Relaxed structures: Fm-3m PbSe(110) on Pm-3m Rb3AuO(110)

3 cells of PbSe(110) on 2 of Rb3AuO(110), with [1-1-2] along [1-10]; the film is strained by +2.6% and +2.6% in the plane and −2.2% along its normal. The learned potential PET-MAD placed the film on the substrate, for up to three pairs of terminations. DFT then relaxed up to 6 Å on each side of the interface, with the rest of the substrate held and the rest of the film rigid, and the same atoms of each slab alone.

The interface (12 Au, 12 O, 33 Pb, 36 Rb and 33 Se atoms), relaxed in r2SCAN+rVV10:
126
Lattice="0 7.7249 0 -10.9247 0 0 0 0 60.48" pbc="T T F"
Rb -8.191 2.153 7.417
Rb -2.729 2.153 7.417
Rb -10.922 7.263 8.828
Rb -5.46 7.263 8.828
O -8.199 0.12 8.879
O -2.737 0.12 8.879
Au -5.463 3.554 9.177
Au -0.001 3.554 9.177
Rb -8.194 5.566 10.593
Rb -2.731 5.566 10.593
Rb -8.19 1.661 11.096
Rb -2.727 1.661 11.096
Au -5.462 0 12.754
Au 0 0 12.754
O -8.194 3.862 12.754
Rb -5.462 3.862 12.754
O -2.731 3.862 12.754
Rb 0 3.862 12.754
Rb -8.194 1.931 14.685
Rb -2.731 1.931 14.685
Rb -8.194 5.794 14.685
Rb -2.731 5.794 14.685
O -8.194 0 16.616
Rb -5.462 0 16.616
O -2.731 0 16.616
Rb 0 0 16.616
Au -5.462 3.862 16.616
Au 0 3.862 16.616
Rb -8.194 1.931 18.547
Rb -2.731 1.931 18.547
Rb -8.194 5.794 18.547
Rb -2.731 5.794 18.547
Au -5.462 0 20.479
Au 0 0 20.479
O -8.194 3.862 20.479
Rb -5.462 3.862 20.479
O -2.731 3.862 20.479
Rb 0 3.862 20.479
Rb -8.194 1.931 22.41
Rb -2.731 1.931 22.41
Rb -8.194 5.794 22.41
Rb -2.731 5.794 22.41
O -8.194 0 24.341
Rb -5.462 0 24.341
O -2.731 0 24.341
Rb 0 0 24.341
Au -5.462 3.862 24.341
Au 0 3.862 24.341
Rb -2.674 5.548 25.998
Rb -8.22 5.742 26.193
Rb -8.21 1.849 26.308
Rb -2.699 1.851 26.416
Au -5.5 0.104 27.786
Au -10.9 7.567 27.773
O -2.737 4.008 28.139
Rb -0.288 3.184 29.144
Rb -4.904 3.385 29.295
O -8.539 4.178 29.518
Rb -2.823 6.21 29.488
Rb -8.127 6.862 29.702
Pb -7.9 3.561 31.402
Se -9.513 1.18 31.891
Se -5.569 6.354 31.87
Se -2.06 3.846 31.984
Pb -3.979 0.97 32.107
Pb -0.32 6.239 32.105
Se -9.383 5.081 33.832
Pb -0.293 2.487 33.897
Pb -3.958 4.921 33.914
Pb -7.575 7.632 33.858
Se -2.057 7.594 33.938
Se -5.586 2.331 33.956
Se -9.239 1.245 36.139
Pb -3.994 1.086 36.179
Pb -7.56 3.655 36.164
Se -1.996 3.831 36.192
Pb -0.284 6.219 36.204
Se -5.697 6.386 36.158
Se -5.672 2.47 38.234
Pb -0.21 2.47 38.234
Se -9.314 5.045 38.234
Pb -3.852 5.045 38.234
Pb -7.493 7.62 38.234
Se -2.031 7.62 38.234
Se -9.314 1.183 40.358
Pb -3.852 1.183 40.358
Pb -7.493 3.758 40.358
Se -2.031 3.758 40.358
Se -5.672 6.333 40.358
Pb -0.21 6.333 40.358
Se -5.672 2.47 42.483
Pb -0.21 2.47 42.483
Se -9.314 5.045 42.483
Pb -3.852 5.045 42.483
Pb -7.493 7.62 42.483
Se -2.031 7.62 42.483
Se -9.314 1.183 44.607
Pb -3.852 1.183 44.607
Pb -7.493 3.758 44.607
Se -2.031 3.758 44.607
Se -5.672 6.333 44.607
Pb -0.21 6.333 44.607
Se -5.672 2.47 46.731
Pb -0.21 2.47 46.731
Se -9.314 5.045 46.731
Pb -3.852 5.045 46.731
Pb -7.493 7.62 46.731
Se -2.031 7.62 46.731
Pb -3.942 1.06 48.777
Se -9.241 1.29 48.772
Pb -7.583 3.635 48.777
Se -1.958 3.865 48.772
Pb -0.3 6.21 48.777
Se -5.599 6.44 48.772
Se -5.724 2.397 51.137
Pb -0.244 2.433 51.141
Se -9.365 4.972 51.137
Pb -3.886 5.008 51.141
Se -2.082 7.547 51.137
Pb -7.527 7.583 51.141
Se -9.434 1.019 53.031
Pb -3.752 1.326 53.001
Se -2.151 3.594 53.031
Pb -7.394 3.901 53.001
Se -5.793 6.169 53.031
Pb -0.111 6.476 53.001

The strained slab of Fm-3m PbSe(110) alone (33 Pb and 33 Se atoms), relaxed in r2SCAN+rVV10:
66
Lattice="0 7.7249 0 -10.9247 0 0 0 0 34.56" pbc="T T F"
Se -9.268 1.241 6.739
Se -1.986 3.817 6.739
Se -5.627 6.391 6.739
Pb -4.033 0.925 6.788
Pb -7.673 3.499 6.787
Pb -0.39 6.074 6.787
Pb -0.264 2.389 8.635
Pb -3.907 4.963 8.636
Pb -7.547 7.538 8.636
Se -5.691 2.441 8.654
Se -9.331 5.015 8.653
Se -2.049 7.59 8.653
Pb -3.95 1.037 10.995
Se -9.251 1.267 10.984
Pb -7.592 3.612 10.995
Se -1.968 3.842 10.984
Pb -0.308 6.187 10.995
Se -5.61 6.417 10.985
Se -5.676 2.459 13.038
Pb -0.214 2.459 13.038
Se -9.318 5.034 13.038
Pb -3.855 5.034 13.038
Pb -7.497 7.609 13.038
Se -2.034 7.609 13.038
Se -9.318 1.172 15.162
Pb -3.855 1.172 15.162
Pb -7.497 3.747 15.162
Se -2.034 3.747 15.162
Se -5.676 6.322 15.162
Pb -0.214 6.322 15.162
Se -5.676 2.459 17.286
Pb -0.214 2.459 17.286
Se -9.318 5.034 17.286
Pb -3.855 5.034 17.286
Pb -7.497 7.609 17.286
Se -2.034 7.609 17.286
Se -9.318 1.172 19.41
Pb -3.855 1.172 19.41
Pb -7.497 3.747 19.41
Se -2.034 3.747 19.41
Se -5.676 6.322 19.41
Pb -0.214 6.322 19.41
Se -5.676 2.459 21.535
Pb -0.214 2.459 21.535
Se -9.318 5.034 21.535
Pb -3.855 5.034 21.535
Pb -7.497 7.609 21.535
Se -2.034 7.609 21.535
Pb -3.945 1.048 23.581
Se -9.244 1.279 23.576
Pb -7.587 3.623 23.581
Se -1.961 3.854 23.576
Pb -0.304 6.199 23.581
Se -5.603 6.429 23.576
Se -5.727 2.386 25.94
Pb -0.248 2.422 25.945
Se -9.369 4.961 25.94
Pb -3.889 4.997 25.945
Se -2.086 7.536 25.94
Pb -7.531 7.572 25.945
Se -9.438 1.008 27.834
Pb -3.756 1.315 27.804
Se -2.155 3.583 27.834
Pb -7.397 3.89 27.804
Se -5.796 6.158 27.834
Pb -0.114 6.465 27.804
